Relaxed surfaces of Hf2ZrB5Pb (Cmmm)

Miller indices refer to the conventional cell with roughly a = 3.2 Å, b = 43.1 Å, c = 3.4 Å. A slab's termination, or an adsorbate's site, needn't be the most stable one. Unless it was free, the lattice is the bulk crystal's, which may come from another functional.

A (010) slab (10 B, 4 Hf, 2 Pb and 2 Zr atoms), relaxed in r2SCAN:
18
Lattice="3.1574 0 0 0 3.4424 0 0 0 33.2759" pbc="T T F"
Pb 0 1.721 7.318
Zr 1.579 0 9.782
B 0 1.721 10.772
B 1.579 1.721 11.617
Hf 0 0 12.533
B 1.579 1.721 13.474
B 0 1.721 14.366
Hf 1.579 0 15.273
B 0 1.721 16.19
B 1.579 1.721 17.085
Hf 0 0 18.003
B 1.579 1.721 18.909
B 0 1.721 19.802
Hf 1.579 0 20.743
B 0 1.721 21.659
B 1.579 1.721 22.504
Zr 0 0 23.494
Pb 1.579 1.721 25.958

A (111) slab (50 B, 20 Hf, 10 Pb and 10 Zr atoms), relaxed in r2SCAN:
90
Lattice="4.6711 0 0 1.0671 21.4448 0 0 0 26.4469" pbc="T T F"
Pb 0.916 2.284 7.295
Zr 3.213 4.153 7.673
B 0.912 4.881 7.879
B 0.91 8.614 8.047
Hf 3.2 9.451 7.994
B 0.914 10.291 8.115
B 0.921 14.057 8.27
Hf 3.193 14.912 8.253
B 0.927 15.755 8.372
B 4.464 5.75 8.911
B 4.45 7.613 8.936
Hf 2.114 6.688 8.967
B 4.446 11.217 9.097
Hf 2.104 12.136 9.165
B 4.446 13.05 9.171
Pb 4.534 19.726 9.304
B 4.471 16.597 9.415
Zr 2.125 17.549 9.412
Pb 3.451 1.49 9.637
Zr 1.09 3.853 10.078
B 3.407 4.852 10.061
B 3.399 8.455 10.229
Hf 1.053 9.349 10.333
B 3.396 10.265 10.297
B 3.393 13.883 10.454
Hf 1.058 14.807 10.578
B 3.392 15.721 10.557
B 2.33 5.653 11.246
Hf 4.667 6.564 11.297
B 2.33 7.502 11.33
B 2.319 11.122 11.477
Hf 4.653 12.032 11.513
B 2.319 12.93 11.554
B 2.323 16.553 11.72
Pb 2.331 19.919 11.73
Zr 4.66 17.552 11.755
Pb 1.286 1.554 12.185
Zr 3.606 3.735 12.367
B 1.276 4.753 12.405
B 1.271 8.348 12.561
Hf 3.597 9.258 12.613
B 1.268 10.17 12.634
B 1.263 13.784 12.789
Hf 3.589 14.722 12.847
B 1.266 15.648 12.867
B 4.875 5.544 13.58
Hf 2.552 6.471 13.6
B 4.878 7.409 13.658
B 4.873 11.022 13.813
Hf 2.544 11.934 13.834
B 4.87 12.844 13.886
B 4.865 16.439 14.042
Zr 2.534 17.457 14.08
Pb 4.855 19.638 14.261
Pb 3.81 1.273 14.717
Zr 1.48 3.64 14.692
B 3.818 4.64 14.726
B 3.822 8.262 14.893
Hf 1.488 9.16 14.934
B 3.822 10.07 14.97
B 3.811 13.691 15.117
Hf 1.474 14.628 15.15
B 3.811 15.539 15.201
B 2.749 5.471 15.89
Hf 0.412 6.386 15.869
B 2.748 7.31 15.993
B 2.745 10.927 16.15
Hf 5.088 11.843 16.114
B 2.742 12.737 16.217
B 2.734 16.34 16.386
Zr 5.051 17.339 16.369
Pb 2.69 19.703 16.81
Zr 4.016 3.643 17.035
B 1.669 4.595 17.032
Pb 1.607 1.466 17.143
B 1.695 8.142 17.276
Hf 4.037 9.057 17.282
B 1.695 9.975 17.35
B 1.69 13.58 17.511
Hf 4.027 14.505 17.48
B 1.677 15.442 17.536
B 0.543 5.437 18.074
Hf 2.948 6.28 18.194
B 0.548 7.136 18.177
B 0.556 10.901 18.331
B 5.231 12.579 18.4
Hf 2.941 11.741 18.453
B 5.228 16.311 18.568
Zr 2.928 17.04 18.774
Pb 5.225 18.908 19.152

A (171) slab (50 B, 20 Hf, 10 Pb and 10 Zr atoms), relaxed in r2SCAN:
90
Lattice="4.6711 0 0 -1.8725 22.9096 0 0 0 24.9602" pbc="T T F"
Pb 0.941 3.236 7.487
B 1.582 18.786 7.72
B 0.537 15.858 7.83
Zr -0.778 19.554 7.826
B -0.536 12.93 7.9
B 3.066 9.998 7.966
B 1.996 7.054 8.056
Hf 1.701 13.802 8.126
Hf 2.776 16.728 8.071
Hf 0.637 10.858 8.187
Pb 1.602 21.493 8.155
Zr 3.215 5.03 8.317
Hf -0.416 7.921 8.28
B 0.47 17.548 8.336
B -0.594 14.623 8.372
B 1.951 8.76 8.519
B 3.011 11.692 8.45
B 0.898 5.875 8.672
Pb 3.418 1.776 9.412
B -0.619 17.982 9.749
B 1.92 12.108 9.926
B 2.979 15.047 9.853
B 0.86 9.172 10.005
B -0.194 6.202 10.087
Zr 1.733 18.904 10.136
Hf -0.427 12.957 10.315
Hf 0.648 15.924 10.266
Hf 3.189 10.009 10.383
Zr 1.081 4.069 10.493
Hf 2.141 7.057 10.467
B 2.979 16.778 10.531
B 1.91 13.793 10.589
Pb -0.587 21.173 10.65
B -0.202 7.916 10.745
B 0.851 10.853 10.659
B 3.41 4.97 10.827
Pb 1.261 1.167 11.89
B 0.854 14.203 12.036
B 1.932 17.14 11.956
B -0.201 11.258 12.112
B 2.347 5.334 12.242
B 3.412 8.312 12.193
Zr -0.416 18.065 12.347
Hf 2.127 12.103 12.441
Hf 3.188 15.07 12.371
Hf 1.075 9.152 12.519
Zr 3.617 3.19 12.613
Hf 0.013 6.185 12.589
B 0.854 15.921 12.719
B 3.403 9.998 12.849
B -0.211 12.943 12.767
B 2.348 7.053 12.925
B 1.269 4.115 13.004
Pb 1.94 20.088 13.07
B -0.209 16.285 14.133
B 3.403 13.339 14.215
Pb 3.789 0.082 14.311
B 2.35 10.402 14.301
B 0.223 4.478 14.429
B 1.291 7.462 14.371
Hf 1.06 14.199 14.493
Zr 2.12 17.187 14.468
Hf 3.629 8.298 14.646
Hf 0.012 11.246 14.578
Hf 2.553 5.331 14.694
Zr 1.469 2.352 14.824
B 3.395 15.053 14.873
B 1.282 9.148 15.034
B 2.341 12.083 14.955
B 0.222 6.209 15.107
B 3.821 3.274 15.211
Pb -0.216 19.479 15.548
B 2.303 15.38 16.289
B 1.25 12.495 16.441
B 0.19 9.563 16.51
B 2.731 3.708 16.624
B 3.795 6.632 16.588
Zr -0.014 16.225 16.643
Hf -1.054 13.334 16.681
Hf 1.5 7.453 16.834
Hf 2.565 10.397 16.773
Pb -0.273 22.672 16.805
Hf 0.425 4.528 16.889
B 1.206 14.201 16.904
B 0.136 11.258 16.994
Zr 3.98 1.701 17.134
B 2.665 5.398 17.13
B 3.737 8.326 17.061
B 1.619 2.47 17.24
Pb 2.26 18.019 17.473

A (151) slab (50 B, 20 Hf, 10 Pb and 10 Zr atoms), relaxed in r2SCAN:
90
Lattice="4.6711 0 0 0.6644 22.1893 0 0 0 26.2948" pbc="T T F"
B 4.802 11.545 7.651
Pb 2.673 4.745 7.827
Hf 2.393 12.373 7.795
B 3.714 8.596 8.018
B 4.785 13.171 8.099
Hf 1.308 9.486 8.151
B 3.662 10.342 8.295
Zr 0.274 6.615 8.489
B 2.618 7.49 8.743
B 1.182 19.675 8.705
Zr 3.484 20.455 8.742
Pb 0.533 0.234 8.866
B 4.777 16.772 9.087
Hf 2.366 17.647 9.24
B 3.642 13.855 9.253
B 4.737 18.503 9.438
Hf 1.304 14.731 9.548
B 2.584 10.913 9.749
B 3.651 15.621 9.753
Pb 0.475 3.496 9.885
B 1.529 7.967 10.126
Hf 4.912 11.758 10.051
B 2.59 12.657 10.22
Hf 3.867 8.852 10.415
B 1.522 9.736 10.609
Zr 2.806 5.882 10.739
B 3.645 19.065 10.794
B 0.459 6.825 10.988
Zr 1.338 20.022 11.092
B 2.587 16.15 11.18
Pb 3.021 0.146 11.388
Hf 4.923 17.064 11.501
B 1.514 13.228 11.562
B 2.581 17.938 11.686
Hf 3.846 14.103 11.799
B 0.467 10.284 12.009
B 1.515 14.976 12.042
Hf 2.789 11.153 12.257
Pb 2.988 3.129 12.405
B 4.071 7.327 12.358
B 0.462 12.036 12.48
Hf 1.736 8.214 12.614
Zr 0.675 5.226 12.927
B 4.073 9.11 12.866
B 1.539 18.437 13.065
B 2.991 6.193 13.23
B 5.128 15.519 13.429
Zr 3.855 19.403 13.368
Hf 2.794 16.416 13.68
B 4.068 12.593 13.815
B 5.13 17.302 13.937
Pb 1.542 21.501 13.89
Hf 1.741 13.476 14.038
B 3.015 9.653 14.252
B 4.063 14.345 14.286
Hf 0.684 10.527 14.496
B 1.949 6.691 14.609
B 3.016 11.401 14.733
Hf 4.278 7.565 14.794
Pb 0.845 2.294 14.907
B 1.943 8.479 15.114
Zr 3.192 4.607 15.203
B 4.071 17.804 15.307
B 0.885 5.564 15.501
Zr 1.724 18.747 15.556
B 3.008 14.893 15.686
Hf 0.663 15.777 15.88
B 1.94 11.972 16.075
Hf 4.289 12.872 16.243
B 3.001 16.662 16.169
Pb 4.055 21.133 16.41
B 0.879 9.008 16.542
B 1.946 13.716 16.546
Hf 3.226 9.898 16.747
B 4.464 6.126 16.857
B 0.888 10.774 17.042
Hf 2.164 6.982 17.055
B 4.424 7.858 17.208
Pb 3.333 2.206 17.428
Zr 1.046 4.174 17.552
B 3.348 4.954 17.589
B 1.912 17.14 17.552
Zr 4.256 18.015 17.806
B 0.868 14.287 18
Hf 3.222 15.143 18.144
B 4.416 11.459 18.196
B 0.816 16.034 18.276
Hf 2.137 12.257 18.5
Pb 1.857 19.884 18.468
B 4.399 13.085 18.644

A (151) slab (50 B, 20 Hf, 10 Pb and 10 Zr atoms), relaxed in r2SCAN:
90
Lattice="4.6711 0 0 0.6644 22.1893 0 0 0 26.5155" pbc="T T F"
B 4.115 17.846 7.726
Zr 1.748 18.584 7.736
Pb 4.117 20.495 7.855
B 3.068 14.937 8.122
Hf 0.64 15.824 8.29
B 2.002 12.029 8.477
B 3.005 16.667 8.464
Hf 4.238 12.918 8.617
B 0.931 9.116 8.825
B 1.943 13.759 8.782
Pb 3.475 2.298 8.969
Hf 3.172 9.993 8.961
B 0.877 10.85 9.145
B 4.528 6.195 9.196
Hf 2.12 7.081 9.339
B 4.485 7.938 9.493
Zr 1.073 4.213 9.652
B 1.92 17.233 9.836
B 3.428 5.082 9.922
Zr 4.276 18.175 10.134
B 0.845 14.321 10.218
Pb 1.947 20.393 10.372
Hf 3.187 15.237 10.545
B 4.457 11.406 10.573
B 0.845 16.107 10.73
B 3.397 8.491 10.934
Hf 2.109 12.288 10.878
Pb 1.279 1.245 11.143
B 4.447 13.147 11.07
Hf 1.054 9.361 11.229
B 2.34 5.542 11.3
B 3.387 10.228 11.422
Hf 4.678 6.429 11.598
B 2.334 7.313 11.791
Zr 3.618 3.449 11.915
B 4.469 16.608 12.112
B 1.276 4.39 12.157
Zr 2.12 17.573 12.41
B 3.392 13.694 12.472
Hf 1.055 14.591 12.723
B 2.336 10.771 12.83
Pb 4.468 19.768 12.871
B 3.392 15.47 12.984
Hf 4.664 11.644 13.078
B 1.277 7.848 13.195
B 2.327 12.512 13.321
Hf 3.611 8.715 13.438
B 0.212 4.889 13.532
Pb 3.807 0.591 13.645
B 1.268 9.589 13.685
Hf 2.549 5.768 13.793
B 0.212 6.666 14.043
Zr 1.483 2.786 14.106
B 3.806 3.751 14.403
B 2.328 15.969 14.358
Zr 4.657 16.91 14.6
B 1.27 13.046 14.724
Hf 3.597 13.93 14.918
B 4.888 10.132 15.093
B 1.264 14.818 15.216
Hf 2.55 10.998 15.286
B 3.828 7.213 15.445
Pb 2.325 19.114 15.373
Hf 1.495 8.071 15.637
B 4.879 11.868 15.582
B 2.759 4.252 15.786
B 3.818 8.954 15.943
Hf 0.417 5.123 15.971
Pb 2.321 22.155 16.144
B 2.759 6.038 16.298
Zr 3.999 2.184 16.381
B 4.847 15.277 16.594
B 1.684 3.127 16.68
Zr 2.531 16.146 16.863
B 3.79 12.421 17.023
Hf 1.484 13.278 17.176
B 3.747 14.164 17.319
B 2.727 9.509 17.37
Pb 4.8 18.061 17.546
Hf 0.432 10.366 17.555
B 1.661 6.6 17.733
B 2.673 11.243 17.69
Hf 4.037 7.441 17.898
B 1.602 8.331 18.039
B 0.599 3.692 18.052
Hf 2.964 4.536 18.226
B 0.536 5.423 18.394
Pb 4.823 22.053 18.66
Zr 1.856 1.775 18.78
B 4.16 2.513 18.79

A (131) slab (50 B, 20 Hf, 10 Pb and 10 Zr atoms), relaxed in r2SCAN:
90
Lattice="4.6711 0 0 -1.4698 21.6958 0 0 0 26.0648" pbc="T T F"
B 0.531 9.708 7.641
Hf 2.794 10.546 7.701
Pb 1.582 20.56 7.724
Zr -0.793 18.648 7.795
B 0.516 11.371 7.924
B 1.581 17.91 7.855
B 4.11 6.81 8.305
Hf 1.708 7.711 8.35
Pb 3.055 2.975 8.422
B 4.061 8.576 8.405
B 0.506 15.053 8.537
Hf 2.767 15.94 8.61
B 0.466 16.812 8.71
Zr 0.669 4.894 8.985
B -0.627 12.169 9.001
B 3.011 5.782 9.133
Hf 1.706 13.07 9.204
B -0.617 13.977 9.319
B 2.986 9.292 9.793
Hf 0.643 10.164 10.009
B -0.62 17.508 10.008
B 2.992 11.076 10.085
Zr 1.746 18.479 10.216
Pb -0.584 20.715 10.244
B 1.93 6.398 10.468
Pb 0.866 2.118 10.714
Hf -0.402 7.309 10.665
B 2.99 14.647 10.687
B 1.923 8.209 10.768
Hf 0.656 15.59 10.912
B 2.984 16.476 11.011
Zr 3.209 4.379 11.294
B 0.862 5.354 11.446
B 1.916 11.781 11.362
Hf -0.423 12.675 11.51
B 1.917 13.569 11.662
B 0.869 8.898 12.106
Hf 3.192 9.789 12.264
B 1.941 17.116 12.331
B 0.864 10.689 12.396
Zr -0.414 18.115 12.526
B -0.198 5.993 12.756
Pb 1.941 20.346 12.8
Hf 2.138 6.899 12.918
B 0.862 14.252 12.988
B -0.198 7.818 13.077
Hf 3.198 15.171 13.147
Pb 3.394 1.724 13.265
B 0.862 16.077 13.309
Zr 1.079 3.955 13.539
B 3.394 4.954 13.734
B -0.2 11.381 13.668
Hf 2.144 12.282 13.801
B -0.205 13.172 13.959
B 3.418 8.501 14.402
Hf 1.087 9.395 14.555
B -0.197 16.716 14.619
B 3.419 10.289 14.703
Zr 2.127 17.691 14.771
B 2.351 5.595 15.053
Hf 0.008 6.48 15.153
B 3.412 13.861 15.296
B 2.345 7.423 15.378
Hf 1.066 14.761 15.399
Pb -0.202 19.952 15.351
B 3.405 15.672 15.597
Pb 1.248 1.355 15.82
Zr 3.59 3.591 15.849
B 2.344 10.994 15.98
B 1.284 4.562 16.057
Hf 0.022 11.906 16.056
B 2.349 12.779 16.271
B 1.282 8.094 16.746
Hf 3.629 9 16.86
B 2.324 16.288 16.932
B 1.291 9.901 17.064
Zr -0.005 17.176 17.08
B 0.198 5.258 17.354
Hf 2.568 6.13 17.455
B 0.158 7.017 17.528
Pb 2.28 19.095 17.643
B 1.274 13.494 17.66
Hf 3.628 14.359 17.715
B 1.225 15.26 17.76
B 0.148 10.7 18.141
B 3.755 4.161 18.21
Pb 3.753 1.51 18.341
Zr 1.457 3.422 18.27
Hf 2.541 11.525 18.364
B 0.133 12.363 18.424

A (021) slab (40 B, 16 Hf, 8 Pb and 8 Zr atoms), relaxed in r2SCAN:
72
Lattice="3.1574 0 0 -1.5787 21.6881 0 0 0 28.1627" pbc="T T F"
Pb 1.579 19.053 7.526
Hf 1.579 8.743 7.583
Hf 0 6.047 7.946
B 1.579 16.063 8.214
B 0 15.27 8.281
Zr 1.579 3.363 8.433
B 0 13.449 8.546
B 1.579 12.575 8.671
B 1.579 10.797 8.89
B 0 9.925 9.006
B 0 8.121 9.332
B 1.579 7.231 9.44
Zr 0 17.302 9.597
B 1.579 5.406 9.747
B 0 4.564 9.887
Hf 1.579 14.596 10.07
Pb 0 1.293 10.161
Hf 0 11.933 10.46
Hf 1.579 9.256 10.888
Pb 1.579 19.887 10.879
Hf 0 6.55 11.316
B 1.579 16.64 11.498
B 0 15.806 11.622
Zr 1.579 3.809 11.728
B 0 13.975 11.905
B 1.579 13.089 12.041
B 1.579 11.301 12.304
B 0 10.411 12.454
B 0 8.613 12.731
B 1.579 7.727 12.861
Zr 0 17.92 13.024
B 1.579 5.888 13.154
B 0 5.05 13.278
Hf 1.579 15.17 13.466
Pb 0 1.793 13.738
Hf 0 12.462 13.882
Hf 1.579 9.773 14.281
Pb 1.579 20.442 14.425
Hf 0 7.065 14.697
B 1.579 17.185 14.884
B 0 16.346 15.009
Zr 1.579 4.315 15.139
B 0 14.507 15.302
B 1.579 13.622 15.431
B 1.579 11.824 15.709
B 0 10.934 15.859
B 0 9.145 16.122
B 1.579 8.26 16.258
Zr 0 18.426 16.434
B 1.579 6.428 16.541
B 0 5.595 16.665
Hf 1.579 15.684 16.847
Pb 0 2.348 17.284
Hf 0 12.978 17.275
Hf 1.579 10.302 17.703
Pb 1.579 20.942 18.002
Hf 0 7.638 18.093
B 1.579 17.67 18.276
B 0 16.828 18.416
Zr 1.579 4.932 18.566
B 0 15.003 18.723
B 1.579 14.114 18.831
B 1.579 12.309 19.157
B 0 11.437 19.273
B 0 9.659 19.492
B 1.579 8.786 19.617
Zr 0 18.872 19.73
B 0 6.172 19.948
B 1.579 6.964 19.881
Hf 1.579 16.187 20.217
Pb 0 3.181 20.636
Hf 0 13.492 20.579

A (111) slab (50 B, 20 Hf, 10 Pb and 10 Zr atoms), relaxed in r2SCAN:
90
Lattice="4.6711 0 0 1.0671 21.4448 0 0 0 25.9996" pbc="T T F"
B 4.53 5.904 7.63
Hf 2.122 6.76 7.612
B 4.514 7.6 7.715
B 4.515 11.354 7.947
Hf 2.128 12.204 7.914
Pb 4.498 19.4 7.854
B 4.511 13.032 8.049
Zr 2.132 17.491 8.11
Pb 3.441 2.054 8.199
B 4.501 16.765 8.256
Zr 1.06 4.04 8.487
B 3.4 4.938 8.567
B 3.377 8.509 8.719
Hf 1.036 9.415 8.809
B 3.376 10.336 8.833
B 3.379 13.935 9.037
Hf 1.041 14.853 9.16
B 3.39 15.793 9.201
B 2.323 5.703 9.822
Hf 4.664 6.61 9.935
B 2.326 7.543 9.906
B 2.327 11.159 10.122
Hf 4.655 12.065 10.249
B 2.328 12.967 10.236
Pb 2.372 19.803 10.325
B 2.335 16.568 10.433
Zr 4.695 17.564 10.544
Pb 1.252 1.479 10.551
Zr 3.595 3.788 10.865
B 1.262 4.766 10.906
B 1.254 8.379 11.105
Hf 3.587 9.276 11.152
B 1.252 10.186 11.208
B 1.259 13.803 11.428
Hf 3.597 14.743 11.489
B 1.26 15.65 11.533
B 4.87 5.553 12.138
Hf 2.523 6.473 12.209
B 4.868 7.408 12.244
B 4.872 11.016 12.457
Hf 2.529 11.926 12.528
B 4.873 12.835 12.565
B 4.881 16.427 12.774
Zr 2.54 17.443 12.853
Pb 4.889 19.713 12.889
Pb 3.789 1.353 13.111
Zr 1.467 3.623 13.147
B 3.797 4.639 13.226
B 3.805 8.231 13.434
Hf 1.478 9.14 13.472
B 3.806 10.05 13.542
B 3.81 13.658 13.756
Hf 1.484 14.593 13.791
B 3.808 15.513 13.862
B 2.746 5.416 14.466
Hf 0.41 6.323 14.511
B 2.747 7.263 14.572
B 2.755 10.88 14.792
Hf 5.091 11.79 14.848
B 2.752 12.687 14.895
B 2.745 16.3 15.094
Zr 5.083 17.278 15.135
Pb 2.755 19.588 15.448
Zr 3.983 3.502 15.455
B 1.672 4.498 15.567
Pb 1.634 1.263 15.674
B 1.679 8.099 15.763
Hf 4.023 9.001 15.75
B 1.679 9.907 15.878
B 1.68 13.523 16.094
Hf 4.014 14.457 16.064
B 1.683 15.363 16.177
B 0.616 5.273 16.799
Hf 2.965 6.213 16.84
B 0.628 7.131 16.963
B 0.631 10.73 17.167
Hf 2.971 11.651 17.191
B 0.63 12.557 17.281
B 5.278 16.128 17.433
Zr 2.946 17.026 17.512
B 4.177 4.301 17.744
Pb 5.237 19.012 17.8
Zr 1.874 3.575 17.889
B 4.167 8.034 17.95
Pb 4.179 1.666 18.145
Hf 1.879 8.863 18.085
B 4.162 9.712 18.053
B 4.164 13.466 18.285
Hf 1.885 14.306 18.388
B 4.148 15.162 18.37

A (110) slab (40 B, 16 Hf, 8 Pb and 8 Zr atoms), relaxed in r2SCAN:
72
Lattice="3.4424 0 0 0 21.4713 0 0 0 27.3646" pbc="T T F"
Pb 1.721 5.298 5.483
B 1.721 5.233 7.817
Hf 0 7.02 7.786
B 1.721 8.809 8.092
B 1.721 10.536 8.228
Hf 0 12.356 8.256
B 1.721 14.129 8.548
B 1.721 15.864 8.721
Zr 0 17.503 8.67
Zr 0 4.11 9.051
B 1.721 5.936 9.342
B 1.721 7.736 9.481
Hf 0 9.526 9.625
B 1.721 11.319 9.805
B 1.721 13.095 9.979
Hf 0 14.889 10.14
Pb 1.721 19.745 10.121
Pb 1.721 1.611 10.327
B 1.721 16.672 10.302
B 1.721 4.881 10.796
Hf 0 6.645 10.973
B 1.721 8.465 11.137
B 1.721 10.276 11.302
Hf 0 12.073 11.473
B 1.721 13.853 11.635
B 1.721 15.705 11.798
Zr 0 17.546 11.921
Zr 0 3.728 12.272
B 1.721 5.571 12.442
B 1.721 7.423 12.61
Hf 0 9.22 12.785
B 1.721 11.02 12.944
B 1.721 12.838 13.112
Hf 0 14.668 13.287
B 1.721 16.421 13.434
Pb 1.721 1.311 13.68
Pb 1.721 19.696 13.684
B 1.721 4.586 13.93
Hf 0 6.339 14.078
B 1.721 8.169 14.253
B 1.721 9.987 14.42
Hf 0 11.787 14.579
B 1.721 13.584 14.754
B 1.721 15.436 14.923
Zr 0 17.279 15.093
Zr 0 3.461 15.444
B 1.721 5.302 15.567
B 1.721 7.154 15.729
Hf 0 8.934 15.892
B 1.721 10.731 16.062
B 1.721 12.542 16.227
Hf 0 14.362 16.392
B 1.721 16.126 16.568
Pb 1.721 19.396 17.037
B 1.721 4.335 17.063
Pb 1.721 1.262 17.244
Hf 0 6.118 17.225
B 1.721 7.912 17.386
B 1.721 9.688 17.559
Hf 0 11.481 17.739
B 1.721 13.271 17.883
B 1.721 15.071 18.023
Zr 0 16.897 18.314
B 1.721 5.143 18.644
Zr 0 3.504 18.694
B 1.721 6.878 18.817
Hf 0 8.651 19.108
B 1.721 10.471 19.137
B 1.721 12.198 19.272
B 1.721 15.774 19.547
Hf 0 13.987 19.579
Pb 1.721 15.709 21.881

A (150) slab (40 B, 16 Hf, 8 Pb and 8 Zr atoms), relaxed in r2SCAN:
72
Lattice="3.4424 0 0 0 22.8217 0 0 0 29.4322" pbc="T T F"
B 1.721 10.531 7.458
Hf 0 12.122 8.019
Zr 0 9.051 8.225
Pb 1.721 6.582 8.917
B 1.721 13.703 8.897
B 1.721 10.601 9.176
B 1.721 15.282 9.536
B 1.721 12.243 9.887
Hf 0 17.005 10.121
B 1.721 9.106 10.206
Hf 0 13.89 10.582
B 1.721 18.617 10.924
Hf 0 10.735 10.955
Pb 1.721 1.614 11.137
Zr 0 7.572 11.35
B 1.721 15.557 11.281
B 1.721 20.209 11.596
B 1.721 12.428 11.683
Pb 1.721 4.721 11.855
B 1.721 9.258 12.023
B 1.721 17.196 11.977
Zr 0 21.841 11.967
B 1.721 14.104 12.388
Hf 0 18.873 12.669
B 1.721 10.977 12.751
Hf 0 15.772 13.096
B 1.721 7.864 13.158
B 1.721 20.522 13.33
Hf 0 12.639 13.475
Hf 0 9.493 13.833
B 1.721 17.421 13.781
Pb 1.721 0.593 14.241
B 1.721 14.316 14.174
Zr 0 6.33 14.266
B 1.721 11.186 14.549
B 1.721 19.145 14.489
B 1.721 8.045 14.944
B 1.721 16.004 14.883
Pb 1.721 3.776 15.191
Zr 0 20.86 15.166
B 1.721 12.874 15.258
Hf 0 17.697 15.599
B 1.721 9.769 15.651
Hf 0 14.551 15.957
B 1.721 6.668 16.102
Hf 0 11.418 16.336
B 1.721 19.326 16.274
B 1.721 16.213 16.681
Hf 0 8.317 16.764
B 1.721 13.086 17.044
B 1.721 17.931 17.409
Zr 0 5.349 17.465
B 1.721 9.994 17.455
Pb 1.721 22.469 17.578
B 1.721 14.762 17.749
B 1.721 6.981 17.836
Zr 0 19.617 18.082
B 1.721 11.633 18.151
Pb 1.721 2.755 18.295
B 1.721 8.573 18.509
Hf 0 16.455 18.477
Hf 0 13.3 18.85
B 1.721 18.084 19.226
Hf 0 10.185 19.311
B 1.721 14.947 19.545
B 1.721 11.908 19.896
B 1.721 16.589 20.256
B 1.721 13.487 20.536
Pb 1.721 20.608 20.515
Zr 0 18.139 21.208
Hf 0 15.068 21.413
B 1.721 16.659 21.975
